Relaxed crystal structures

NaBi2FeO6 (R3), relaxed in r2SCAN+U+rVV10:
{"group": "R3", "cell": {"a": 5.5, "c": 15.249}, "sites": [["Na", "3a", 0, 0, 0], ["Bi", "3a", 0, 0, 0.2114], ["Bi", "3a", 0, 0, 0.7245], ["Fe", "3a", 0, 0, 0.5171], ["O", "9b", 0.0088, 0.3893, 0.7886], ["O", "9b", 0.0618, 0.698, 0.2746]]}

NaFe(CO3)(SeO3) (R3), relaxed in r2SCAN+U+rVV10:
{"group": "R3", "cell": {"a": 4.891, "c": 16.531}, "sites": [["Fe", "3a", 0, 0, 0], ["C", "3a", 0, 0, 0.263], ["Na", "3a", 0, 0, 0.5154], ["Se", "3a", 0, 0, 0.7784], ["O", "9b", 0.3416, 0.317, 0.0699], ["O", "9b", 0.6155, 0.7095, 0.9277]]}

RbFe(CO3)(SeO3) (R3), relaxed in r2SCAN+U+rVV10:
{"group": "R3", "cell": {"a": 5.009, "c": 19.227}, "sites": [["Fe", "3a", 0, 0, 0], ["C", "3a", 0, 0, 0.274], ["Rb", "3a", 0, 0, 0.5205], ["Se", "3a", 0, 0, 0.7625], ["O", "9b", 0.3417, 0.2987, 0.0608], ["O", "9b", 0.6228, 0.7556, 0.9379]]}

RbFe(SeO3)2 (R-3), relaxed in r2SCAN+U+rVV10:
{"group": "R-3", "cell": {"a": 5.213, "c": 19.653}, "sites": [["Fe", "3a", 0, 0, 0], ["Rb", "3b", 0, 0, 0.5], ["Se", "6c", 0, 0, 0.7576], ["O", "18f", 0.3422, 0.2819, 0.0592]]}

RbFe(CO3)2 (R3), relaxed in r2SCAN+U+rVV10:
{"group": "R3", "cell": {"a": 4.809, "c": 20.033}, "sites": [["Fe", "3a", 0, 0, 0], ["C", "3a", 0, 0, 0.3905], ["C", "3a", 0, 0, 0.6109], ["Rb", "3a", 0, 0, 0.8241], ["O", "9b", 0.2781, 0.3767, 0.0593], ["O", "9b", 0.7099, 0.6195, 0.9428]]}

RbFe(CO3)(SeO3) (R3), relaxed in r2SCAN+U+rVV10:
{"group": "R3", "cell": {"a": 5.238, "c": 17.589}, "sites": [["Fe", "3a", 0, 0, 0], ["C", "3a", 0, 0, 0.2701], ["Rb", "3a", 0, 0, 0.4943], ["Se", "3a", 0, 0, 0.6898], ["O", "9b", 0.3398, 0.2101, 0.069], ["O", "9b", 0.6152, 0.7736, 0.9353]]}

TlFe(CO3)(SeO3) (R3), relaxed in r2SCAN+U+rVV10:
{"group": "R3", "cell": {"a": 5.235, "c": 17.371}, "sites": [["Fe", "3a", 0, 0, 0], ["C", "3a", 0, 0, 0.2706], ["Tl", "3a", 0, 0, 0.4918], ["Se", "3a", 0, 0, 0.6903], ["O", "9b", 0.3397, 0.2146, 0.0702], ["O", "9b", 0.6148, 0.7709, 0.9359]]}

TlFe(CO3)(SeO3) (R3), relaxed in r2SCAN+U+rVV10:
{"group": "R3", "cell": {"a": 5.242, "c": 18.718}, "sites": [["Fe", "3a", 0, 0, 0], ["Se", "3a", 0, 0, 0.3515], ["C", "3a", 0, 0, 0.608], ["Tl", "3a", 0, 0, 0.8082], ["O", "9b", 0.218, 0.3426, 0.0631], ["O", "9b", 0.7635, 0.6134, 0.9404]]}

TlFe(CO3)(TeO3) (P1), relaxed in r2SCAN+U+rVV10:
{"group": "P1", "cell": {"a": 5.205, "b": 5.764, "c": 6.151, "alpha": 79.03, "beta": 67.82, "gamma": 63.6}, "sites": [["Tl", "1a", 0, 0, 0], ["Fe", "1a", 0.5009, 0.3329, 0.6173], ["C", "1a", 0.2217, 0.1344, 0.3927], ["Te", "1a", 0.8189, 0.7042, 0.5936], ["O", "1a", 0.0675, 0.4973, 0.7724], ["O", "1a", 0.3027, 0.894, 0.4094], ["O", "1a", 0.4129, 0.2375, 0.3633], ["O", "1a", 0.5237, 0.5783, 0.7717], ["O", "1a", 0.615, 0.0089, 0.78], ["O", "1a", 0.9436, 0.2941, 0.4009]]}

TlFe(BO3)(NO3) (R3), relaxed in r2SCAN+U+rVV10:
{"group": "R3", "cell": {"a": 4.88, "c": 19.494}, "sites": [["Fe", "3a", 0, 0, 0], ["N", "3a", 0, 0, 0.2605], ["Tl", "3a", 0, 0, 0.468], ["B", "3a", 0, 0, 0.7111], ["O", "9b", 0.3693, 0.2955, 0.0463], ["O", "9b", 0.6111, 0.7145, 0.9256]]}

TlFe(CO3)(SeO3) (R3), relaxed in r2SCAN+U+rVV10:
{"group": "R3", "cell": {"a": 4.949, "c": 19.848}, "sites": [["Fe", "3a", 0, 0, 0], ["C", "3a", 0, 0, 0.2724], ["Tl", "3a", 0, 0, 0.5266], ["Se", "3a", 0, 0, 0.7578], ["O", "9b", 0.3442, 0.3059, 0.0554], ["O", "9b", 0.6225, 0.7412, 0.9366]]}

AgFe(CO3)(SeO3) (R3), relaxed in r2SCAN+U+rVV10:
{"group": "R3", "cell": {"a": 4.899, "c": 16.878}, "sites": [["Fe", "3a", 0, 0, 0], ["C", "3a", 0, 0, 0.2642], ["Ag", "3a", 0, 0, 0.5128], ["Se", "3a", 0, 0, 0.7775], ["O", "9b", 0.3425, 0.3132, 0.068], ["O", "9b", 0.6165, 0.7137, 0.9291]]}

AgFe(CO3)(SeO3) (R3), relaxed in r2SCAN+U:
{"group": "R3", "cell": {"a": 4.915, "c": 17.072}, "sites": [["Fe", "3a", 0, 0, 0], ["C", "3a", 0, 0, 0.2648], ["Ag", "3a", 0, 0, 0.5132], ["Se", "3a", 0, 0, 0.7764], ["O", "9b", 0.3424, 0.3113, 0.0677], ["O", "9b", 0.616, 0.7146, 0.9297]]}

NaFe(CO3)(SeO3) (R3), relaxed in r2SCAN+U:
{"group": "R3", "cell": {"a": 4.91, "c": 16.755}, "sites": [["Fe", "3a", 0, 0, 0], ["C", "3a", 0, 0, 0.2637], ["Na", "3a", 0, 0, 0.5171], ["Se", "3a", 0, 0, 0.7771], ["O", "9b", 0.3416, 0.3146, 0.0693], ["O", "9b", 0.6155, 0.712, 0.9284]]}

TlFe(CO3)(SeO3) (P31c), relaxed in r2SCAN+U+rVV10:
{"group": "P31c", "cell": {"a": 5.236, "c": 11.589}, "sites": [["Fe", "2a", 0, 0, 0], ["C", "2b", "1/3", "2/3", 0.906], ["Tl", "2b", "1/3", "2/3", 0.2372], ["Se", "2b", "1/3", "2/3", 0.5347], ["O", "6c", 0.3403, 0.2152, 0.1047], ["O", "6c", 0.6147, 0.7705, 0.9038]]}

TlFe(CO3)(SeO3) (R-3), relaxed in r2SCAN+U+rVV10:
{"group": "R-3", "cell": {"a": 5.226, "c": 35.1}, "sites": [["Tl", "3a", 0, 0, 0], ["Tl", "3b", 0, 0, 0.5], ["Fe", "6c", 0, 0, 0.2504], ["Se", "6c", 0, 0, 0.5948], ["C", "6c", 0, 0, 0.8841], ["O", "18f", 0.2222, 0.34, 0.284], ["O", "18f", 0.7735, 0.616, 0.2166]]}

TlFe(CO3)(SeO3) (P1), relaxed in r2SCAN+U+rVV10:
{"group": "P1", "cell": {"a": 5.168, "b": 6.592, "c": 13.336, "alpha": 100.79, "beta": 90.05, "gamma": 112.69}, "sites": [["Tl", "1a", 0, 0, 0], ["Tl", "1a", 0.2907, 0.5983, 0.6318], ["Tl", "1a", 0.6628, 0.3289, 0.3167], ["Fe", "1a", 0.3333, 0.6731, 0.1579], ["Fe", "1a", 0.6852, 0.3658, 0.8154], ["Fe", "1a", 0.9808, 0.9765, 0.4684], ["C", "1a", 0.3493, 0.7101, 0.387], ["C", "1a", 0.7043, 0.4077, 0.0654], ["C", "1a", 0.9664, 0.9333, 0.2382], ["Se", "1a", 0.2727, 0.5329, 0.924], ["Se", "1a", 0.5811, 0.1745, 0.5815], ["Se", "1a", 0.9748, 0.9629, 0.7416], ["O", "1a", 0.0769, 0.5849, 0.837], ["O", "1a", 0.1216, 0.7344, 0.4126], ["O", "1a", 0.2039, 0.9206, 0.2178], ["O", "1a", 0.273, 0.1951, 0.7818], ["O", "1a", 0.3277, 0.7575, 0.0234], ["O", "1a", 0.3624, 0.6095, 0.2958], ["O", "1a", 0.3674, 0.2175, 0.4971], ["O", "1a", 0.4756, 0.4234, 0.0982], ["O", "1a", 0.557, 0.7709, 0.4541], ["O", "1a", 0.5895, 0.628, 0.8728], ["O", "1a", 0.6924, 0.4211, 0.6706], ["O", "1a", 0.713, 0.3286, 0.9706], ["O", "1a", 0.7333, 0.0782, 0.7679], ["O", "1a", 0.766, 0.8702, 0.1675], ["O", "1a", 0.8725, 0.2365, 0.5142], ["O", "1a", 0.9173, 0.457, 0.13], ["O", "1a", 0.9347, 0.0257, 0.3282], ["O", "1a", 0.9771, 0.9209, 0.6116]]}
